Relaxed structures from a DFT study of RuH2(PF3)3 adsorbed on Ru(0001) precovered with 5.7 CO per nm²

They can include metastable forms and reference structures, such as a clean host or a free molecule. Learned potentials proposed many of the starting structures, and made any amorphous part.

A slab (C9F9H2O9P3Ru101), relaxed in rev-vdW-DF2 with the first 50 atoms held:
133
Lattice="13.5531 0 0 -6.7765 11.7373 0 0 0 25" pbc="T T F"
Ru 0 1.565 6
Ru 2.711 1.565 6
Ru 5.421 1.565 6
Ru 8.132 1.565 6
Ru 10.842 1.565 6
Ru -1.355 3.912 6
Ru 1.355 3.912 6
Ru 4.066 3.912 6
Ru 6.777 3.912 6
Ru 9.487 3.912 6
Ru -2.711 6.26 6
Ru 0 6.26 6
Ru 2.711 6.26 6
Ru 5.421 6.26 6
Ru 8.132 6.26 6
Ru -4.066 8.607 6
Ru -1.355 8.607 6
Ru 1.355 8.607 6
Ru 4.066 8.607 6
Ru 6.776 8.607 6
Ru -5.421 10.955 6
Ru -2.711 10.955 6
Ru 0 10.955 6
Ru 2.711 10.955 6
Ru 5.421 10.955 6
Ru 1.355 0.782 8.138
Ru 4.066 0.782 8.138
Ru 6.777 0.782 8.138
Ru 9.487 0.782 8.138
Ru 12.198 0.782 8.138
Ru 0 3.13 8.138
Ru 2.711 3.13 8.138
Ru 5.421 3.13 8.138
Ru 8.132 3.13 8.138
Ru 10.843 3.13 8.138
Ru -1.355 5.477 8.138
Ru 1.355 5.477 8.138
Ru 4.066 5.477 8.138
Ru 6.777 5.477 8.138
Ru 9.487 5.477 8.138
Ru -2.711 7.825 8.138
Ru 0 7.825 8.138
Ru 2.711 7.825 8.138
Ru 5.421 7.825 8.138
Ru 8.132 7.825 8.138
Ru -4.066 10.172 8.138
Ru -1.355 10.172 8.138
Ru 1.355 10.172 8.138
Ru 4.066 10.172 8.138
Ru 6.777 10.172 8.138
Ru 0.003 6.246 10.245
Ru -0.004 1.561 10.253
Ru 2.717 1.571 10.255
Ru 5.423 1.567 10.288
Ru 8.13 1.564 10.26
Ru 10.844 1.555 10.273
Ru -1.362 3.912 10.257
Ru 1.369 3.907 10.251
Ru 4.063 3.902 10.271
Ru 6.765 3.916 10.275
Ru 9.502 3.921 10.272
Ru -2.707 6.271 10.295
Ru 2.7 6.263 10.252
Ru 5.426 6.263 10.254
Ru 8.132 6.256 10.262
Ru -4.063 8.594 10.255
Ru -1.372 8.6 10.257
Ru 1.373 8.619 10.251
Ru 4.057 8.593 10.284
Ru 6.757 8.629 10.271
Ru -5.432 10.944 10.254
Ru -0.005 10.934 10.258
Ru -2.708 10.956 10.255
Ru 2.705 10.957 10.28
Ru 5.424 10.964 10.294
Ru 4.084 0.776 12.323
Ru 6.735 0.766 12.334
Ru 2.717 3.119 12.322
Ru 5.437 3.105 12.344
Ru 10.85 3.109 12.333
Ru 8.119 3.162 12.34
Ru 1.348 5.475 12.305
Ru 6.79 5.461 12.319
Ru -1.345 10.179 12.314
Ru 1.333 10.166 12.332
Ru 1.374 0.791 12.408
Ru 9.464 0.796 12.371
Ru 12.188 0.795 12.392
Ru -0.023 3.147 12.443
Ru 4.062 5.443 12.432
Ru -1.34 5.47 12.378
Ru 9.454 5.459 12.394
Ru -2.708 7.829 12.388
Ru 0.025 7.839 12.433
Ru 2.69 7.808 12.38
Ru 5.432 7.782 12.359
Ru 8.087 7.81 12.44
Ru -4.033 10.153 12.435
Ru 6.817 10.164 12.371
Ru 4.072 10.175 12.487
H 8.104 0.12 13.576
H 9.312 2.343 13.601
C -2.673 6.22 13.783
C 3.924 8.631 13.839
C 5.339 11.037 13.842
C 1.468 0.912 14.303
C -0.257 3.455 14.3
C 3.815 5.24 14.301
C 7.803 7.676 14.311
C 0.195 7.88 14.323
C -3.764 9.981 14.302
Ru 7.791 1.72 14.645
O -2.676 6.316 14.973
O 4.063 8.392 14.996
O 5.658 11.001 14.989
F 4.589 1.126 15.344
F 6.616 4.769 15.335
O -0.391 3.623 15.438
O 3.648 5.11 15.438
O -3.622 9.886 15.446
O 1.53 0.985 15.453
O 7.645 7.603 15.453
O 0.294 7.906 15.474
F -0.839 10.89 15.517
P 6.09 0.717 15.637
P 7.633 3.633 15.744
F 8.919 4.518 15.9
F 10.727 1.487 16.044
P 9.262 0.928 16.098
F 2.794 11.128 16.071
F 6.006 0.816 17.203
F 7.226 3.551 17.26
F 9.008 1.089 17.638

A slab (C9F9H2O9P3Ru101), relaxed in rev-vdW-DF2 with the first 50 atoms held:
133
Lattice="13.5531 0 0 -6.7765 11.7373 0 0 0 25" pbc="T T F"
Ru 0 1.565 6
Ru 2.711 1.565 6
Ru 5.421 1.565 6
Ru 8.132 1.565 6
Ru 10.842 1.565 6
Ru -1.355 3.912 6
Ru 1.355 3.912 6
Ru 4.066 3.912 6
Ru 6.777 3.912 6
Ru 9.487 3.912 6
Ru -2.711 6.26 6
Ru 0 6.26 6
Ru 2.711 6.26 6
Ru 5.421 6.26 6
Ru 8.132 6.26 6
Ru -4.066 8.607 6
Ru -1.355 8.607 6
Ru 1.355 8.607 6
Ru 4.066 8.607 6
Ru 6.776 8.607 6
Ru -5.421 10.955 6
Ru -2.711 10.955 6
Ru 0 10.955 6
Ru 2.711 10.955 6
Ru 5.421 10.955 6
Ru 1.355 0.782 8.138
Ru 4.066 0.782 8.138
Ru 6.777 0.782 8.138
Ru 9.487 0.782 8.138
Ru 12.198 0.782 8.138
Ru 0 3.13 8.138
Ru 2.711 3.13 8.138
Ru 5.421 3.13 8.138
Ru 8.132 3.13 8.138
Ru 10.843 3.13 8.138
Ru -1.355 5.477 8.138
Ru 1.355 5.477 8.138
Ru 4.066 5.477 8.138
Ru 6.777 5.477 8.138
Ru 9.487 5.477 8.138
Ru -2.711 7.825 8.138
Ru 0 7.825 8.138
Ru 2.711 7.825 8.138
Ru 5.421 7.825 8.138
Ru 8.132 7.825 8.138
Ru -4.066 10.172 8.138
Ru -1.355 10.172 8.138
Ru 1.355 10.172 8.138
Ru 4.066 10.172 8.138
Ru 6.777 10.172 8.138
Ru -0.011 1.566 10.279
Ru 2.72 1.569 10.275
Ru 5.422 1.559 10.264
Ru 8.119 1.57 10.258
Ru 10.848 1.554 10.257
Ru -1.346 3.927 10.272
Ru 1.358 3.896 10.268
Ru 4.047 3.919 10.261
Ru 6.791 3.916 10.264
Ru 9.482 3.899 10.251
Ru -2.699 6.243 10.254
Ru 5.419 6.24 10.271
Ru -0.016 6.261 10.27
Ru 2.725 6.266 10.269
Ru 8.125 6.277 10.269
Ru -4.074 8.593 10.258
Ru -1.342 8.612 10.257
Ru 1.367 8.589 10.271
Ru 4.054 8.606 10.254
Ru 6.776 8.617 10.273
Ru -2.704 10.945 10.281
Ru -5.417 10.966 10.269
Ru 0 10.961 10.273
Ru 2.713 10.953 10.262
Ru 5.423 10.954 10.281
Ru 4.072 0.782 12.326
Ru 6.75 0.774 12.323
Ru 12.212 0.786 12.333
Ru 0.033 3.112 12.327
Ru 2.707 3.113 12.331
Ru 8.121 3.117 12.318
Ru -1.338 5.477 12.334
Ru 4.056 5.459 12.323
Ru 6.775 5.465 12.318
Ru 0.01 7.806 12.318
Ru 2.703 7.803 12.328
Ru 8.133 7.815 12.328
Ru -4.057 10.17 12.331
Ru -1.361 10.18 12.324
Ru 1.37 0.791 12.36
Ru 9.465 0.799 12.422
Ru 5.433 3.128 12.447
Ru 10.888 3.133 12.429
Ru 9.446 5.472 12.426
Ru -2.68 7.818 12.436
Ru 5.429 7.77 12.438
Ru 1.322 10.153 12.443
Ru 4.062 10.154 12.414
Ru 6.811 10.191 12.359
Ru 1.356 5.467 12.457
H -4.021 9.985 14.111
H 6.937 10.16 14.137
C 8.903 5.365 14.243
C 9.227 1.048 14.289
C 5.705 3.262 14.315
C 11.223 3.516 14.255
C 1.361 5.448 14.349
C 5.397 7.255 14.262
C -2.407 7.777 14.306
C 0.878 9.935 14.274
C 4.054 10.034 14.306
Ru -5.224 11.134 14.736
F 12.161 0.84 15.178
F 4.719 0.125 15.401
O 9.077 1.182 15.429
O -2.16 3.74 15.38
O 8.615 5.276 15.363
O 5.371 6.963 15.385
O 0.627 9.824 15.401
O 5.903 3.347 15.453
O 1.364 5.435 15.507
O -2.256 7.767 15.455
O 4.044 9.959 15.46
P 0.126 0.83 15.63
F 0.403 2.38 15.578
P 3.215 0.47 15.731
F 3.292 2.04 15.66
F 8.153 8.053 15.716
P -5.434 9.528 16.267
F 6.791 9.433 17.097
F -0.132 0.733 17.18
F 3.312 0.343 17.295
F -4.408 9.361 17.441

A slab (C9F9H2O9P3Ru101), relaxed in rev-vdW-DF2 with the first 50 atoms held:
133
Lattice="13.5531 0 0 -6.7765 11.7373 0 0 0 25" pbc="T T F"
Ru 0 1.565 6
Ru 2.711 1.565 6
Ru 5.421 1.565 6
Ru 8.132 1.565 6
Ru 10.842 1.565 6
Ru -1.355 3.912 6
Ru 1.355 3.912 6
Ru 4.066 3.912 6
Ru 6.777 3.912 6
Ru 9.487 3.912 6
Ru -2.711 6.26 6
Ru 0 6.26 6
Ru 2.711 6.26 6
Ru 5.421 6.26 6
Ru 8.132 6.26 6
Ru -4.066 8.607 6
Ru -1.355 8.607 6
Ru 1.355 8.607 6
Ru 4.066 8.607 6
Ru 6.776 8.607 6
Ru -5.421 10.955 6
Ru -2.711 10.955 6
Ru 0 10.955 6
Ru 2.711 10.955 6
Ru 5.421 10.955 6
Ru 1.355 0.782 8.138
Ru 4.066 0.782 8.138
Ru 6.777 0.782 8.138
Ru 9.487 0.782 8.138
Ru 12.198 0.782 8.138
Ru 0 3.13 8.138
Ru 2.711 3.13 8.138
Ru 5.421 3.13 8.138
Ru 8.132 3.13 8.138
Ru 10.843 3.13 8.138
Ru -1.355 5.477 8.138
Ru 1.355 5.477 8.138
Ru 4.066 5.477 8.138
Ru 6.777 5.477 8.138
Ru 9.487 5.477 8.138
Ru -2.711 7.825 8.138
Ru 0 7.825 8.138
Ru 2.711 7.825 8.138
Ru 5.421 7.825 8.138
Ru 8.132 7.825 8.138
Ru -4.066 10.172 8.138
Ru -1.355 10.172 8.138
Ru 1.355 10.172 8.138
Ru 4.066 10.172 8.138
Ru 6.777 10.172 8.138
Ru 1.362 3.918 10.249
Ru 0.002 6.25 10.246
Ru 2.703 6.26 10.248
Ru 0.011 1.56 10.257
Ru 2.699 1.565 10.293
Ru 5.421 1.568 10.291
Ru 8.13 1.565 10.256
Ru 10.849 1.566 10.27
Ru -1.366 3.919 10.252
Ru 4.066 3.895 10.258
Ru 6.775 3.918 10.275
Ru 9.497 3.915 10.284
Ru -2.706 6.27 10.293
Ru 5.422 6.271 10.257
Ru 8.129 6.257 10.264
Ru -4.069 8.594 10.251
Ru -1.367 8.601 10.258
Ru 1.369 8.614 10.255
Ru 4.073 8.597 10.292
Ru 6.767 8.614 10.251
Ru -0.004 10.947 10.264
Ru 2.707 10.947 10.289
Ru -5.408 10.962 10.251
Ru -2.704 10.954 10.262
Ru 5.421 10.957 10.261
Ru 12.177 0.778 12.317
Ru 5.452 3.13 12.333
Ru 10.859 3.114 12.33
Ru 1.354 5.477 12.306
Ru 6.789 5.453 12.32
Ru -1.34 10.191 12.321
Ru 1.331 10.17 12.329
Ru 1.343 0.776 12.381
Ru 4.104 0.758 12.402
Ru 6.734 0.779 12.356
Ru 9.512 0.766 12.357
Ru -0.023 3.139 12.438
Ru 2.706 3.156 12.382
Ru 8.117 3.158 12.357
Ru 4.069 5.446 12.434
Ru -1.329 5.465 12.378
Ru 9.453 5.463 12.399
Ru -2.711 7.833 12.385
Ru 0.024 7.84 12.436
Ru 2.692 7.807 12.381
Ru 5.426 7.819 12.384
Ru 8.097 7.796 12.424
Ru -4.023 10.152 12.423
Ru 4.077 10.209 12.394
Ru 6.771 10.215 12.426
H 8.225 0.025 13.571
H 9.41 2.362 13.555
C 2.727 1.616 13.773
C -2.67 6.218 13.777
C 4.006 8.608 13.778
C -0.091 3.322 14.325
C 3.828 5.315 14.313
C 7.83 7.567 14.291
C 0.223 7.83 14.323
C -3.746 10.058 14.299
C 6.664 10.566 14.29
Ru 8.058 1.577 14.662
O 2.611 1.572 14.96
O -2.658 6.303 14.968
O 4.075 8.571 14.969
F 6.508 4.429 15.441
O 7.682 7.447 15.432
O -3.604 10.005 15.445
O 6.605 10.756 15.429
O -0.12 3.434 15.475
O 3.667 5.25 15.455
O 0.341 7.819 15.472
F -0.653 10.747 15.453
F 11.181 1.413 15.672
P 6.538 0.481 15.837
P 7.71 3.461 15.765
F 8.861 4.524 15.831
P 9.716 0.929 15.985
F 5.113 1.103 16.027
F 3.221 11.129 16.117
F 7.435 3.326 17.308
F 6.858 0.211 17.354
F 9.683 1.295 17.511

A slab (C9F9H2O9P3Ru101), relaxed in rev-vdW-DF2 with the first 50 atoms held:
133
Lattice="13.5531 0 0 -6.7765 11.7373 0 0 0 25" pbc="T T F"
Ru 0 1.565 6
Ru 2.711 1.565 6
Ru 5.421 1.565 6
Ru 8.132 1.565 6
Ru 10.842 1.565 6
Ru -1.355 3.912 6
Ru 1.355 3.912 6
Ru 4.066 3.912 6
Ru 6.777 3.912 6
Ru 9.487 3.912 6
Ru -2.711 6.26 6
Ru 0 6.26 6
Ru 2.711 6.26 6
Ru 5.421 6.26 6
Ru 8.132 6.26 6
Ru -4.066 8.607 6
Ru -1.355 8.607 6
Ru 1.355 8.607 6
Ru 4.066 8.607 6
Ru 6.776 8.607 6
Ru -5.421 10.955 6
Ru -2.711 10.955 6
Ru 0 10.955 6
Ru 2.711 10.955 6
Ru 5.421 10.955 6
Ru 1.355 0.782 8.138
Ru 4.066 0.782 8.138
Ru 6.777 0.782 8.138
Ru 9.487 0.782 8.138
Ru 12.198 0.782 8.138
Ru 0 3.13 8.138
Ru 2.711 3.13 8.138
Ru 5.421 3.13 8.138
Ru 8.132 3.13 8.138
Ru 10.843 3.13 8.138
Ru -1.355 5.477 8.138
Ru 1.355 5.477 8.138
Ru 4.066 5.477 8.138
Ru 6.777 5.477 8.138
Ru 9.487 5.477 8.138
Ru -2.711 7.825 8.138
Ru 0 7.825 8.138
Ru 2.711 7.825 8.138
Ru 5.421 7.825 8.138
Ru 8.132 7.825 8.138
Ru -4.066 10.172 8.138
Ru -1.355 10.172 8.138
Ru 1.355 10.172 8.138
Ru 4.066 10.172 8.138
Ru 6.777 10.172 8.138
Ru 2.686 6.247 10.247
Ru 5.422 10.969 10.234
Ru 0.019 1.554 10.264
Ru 2.702 1.55 10.261
Ru 5.419 1.573 10.287
Ru 8.132 1.563 10.255
Ru 10.852 1.575 10.284
Ru -1.354 3.91 10.256
Ru 1.356 3.936 10.258
Ru 4.072 3.908 10.264
Ru 6.767 3.914 10.289
Ru 9.504 3.918 10.272
Ru 0.016 6.244 10.264
Ru -2.714 6.282 10.258
Ru 5.427 6.265 10.267
Ru 8.131 6.252 10.269
Ru -4.064 8.605 10.261
Ru -1.377 8.605 10.254
Ru 1.367 8.61 10.27
Ru 4.076 8.599 10.285
Ru 6.778 8.613 10.252
Ru 0 10.939 10.264
Ru 2.708 10.95 10.292
Ru -5.419 10.952 10.261
Ru -2.699 10.959 10.271
Ru 1.362 0.772 12.327
Ru 4.082 0.774 12.325
Ru 6.739 0.781 12.347
Ru 12.168 0.763 12.32
Ru 5.453 3.121 12.347
Ru 10.838 3.127 12.336
Ru 8.121 3.165 12.344
Ru 1.356 5.486 12.338
Ru 6.792 5.468 12.327
Ru 9.471 5.471 12.319
Ru -2.706 7.826 12.33
Ru 5.447 7.824 12.324
Ru -1.347 10.183 12.322
Ru 9.49 0.798 12.358
Ru -0.008 3.085 12.433
Ru 2.727 3.122 12.424
Ru -1.389 5.476 12.433
Ru 4.08 5.508 12.433
Ru -0.011 7.835 12.431
Ru 2.709 7.837 12.385
Ru 8.138 7.783 12.442
Ru -4.024 10.188 12.439
Ru 1.349 10.164 12.365
Ru 4.064 10.182 12.387
Ru 6.737 10.198 12.426
H 8.153 0.115 13.596
H 9.413 2.34 13.593
C 2.985 9.319 13.882
C -0.232 2.654 14.266
C 2.816 3.198 14.317
C -1.651 5.383 14.308
C 4.096 6.023 14.262
C 8.075 7.581 14.321
C 0.057 7.907 14.325
C -3.847 10.29 14.32
C 6.489 10.331 14.302
Ru 7.933 1.697 14.654
O 2.856 9.332 15.06
F 4.76 1.097 15.446
O -0.356 2.404 15.392
F 6.514 4.635 15.381
O 4.109 6.306 15.386
O 2.849 3.258 15.471
O -1.796 5.33 15.455
O 8.033 7.485 15.474
O 0.102 7.939 15.479
O -3.758 10.337 15.473
O 6.377 10.393 15.451
F 10.794 0.389 15.564
F 8.891 4.67 15.647
F -0.673 10.864 15.589
P 6.263 0.69 15.698
P 7.703 3.64 15.683
P 9.457 1.002 16.116
F 10.091 2.046 17.108
F 7.505 3.589 17.243
F 2.319 11.625 17.159
F 6.23 0.802 17.266
